Relaxed crystal structures

La2Pd3Ga5 (Ibam), relaxed in r2SCAN:
{"group": "Ibam", "cell": {"a": 10.427, "b": 12.784, "c": 5.863}, "sites": [["La", "8j", 0.2735, 0.3659, 0], ["Pd", "8j", 0.1019, 0.1407, 0], ["Pd", "4b", 0.5, 0, 0.25], ["Ga", "4a", 0, 0, 0.25], ["Ga", "8g", 0, 0.2853, 0.25], ["Ga", "8j", 0.3429, 0.1023, 0]]}

LaPd3Ga8 (Pm-3m), relaxed in r2SCAN:
{"group": "Pm-3m", "cell": {"a": 8.774}, "sites": [["La", "3d", 0.5, 0, 0], ["Pd", "1b", 0.5, 0.5, 0.5], ["Pd", "8g", 0.2147, 0.2147, 0.2147], ["Ga", "12i", 0, 0.3496, 0.3496], ["Ga", "12j", 0.5, 0.271, 0.271]]}

LaPd6Ga4 (P-6m2), relaxed in r2SCAN:
{"group": "P-6m2", "cell": {"a": 7.301, "c": 3.974}, "sites": [["La", "1a", 0, 0, 0], ["Pd", "3j", 0.5336, 0.4664, 0], ["Pd", "3k", 0.2009, 0.7991, 0.5], ["Ga", "1c", "1/3", "2/3", 0], ["Ga", "3k", 0.7977, 0.2023, 0.5]]}

La2Pd3Ga7 (P-6m2), relaxed in r2SCAN:
{"group": "P-6m2", "cell": {"a": 5.5, "c": 8.502}, "sites": [["La", "1a", 0, 0, 0], ["La", "1b", 0, 0, 0.5], ["Pd", "1c", "1/3", "2/3", 0], ["Pd", "1d", "1/3", "2/3", 0.5], ["Pd", "1e", "2/3", "1/3", 0], ["Ga", "1f", "2/3", "1/3", 0.5], ["Ga", "6n", 0.4994, 0.5006, 0.2461]]}
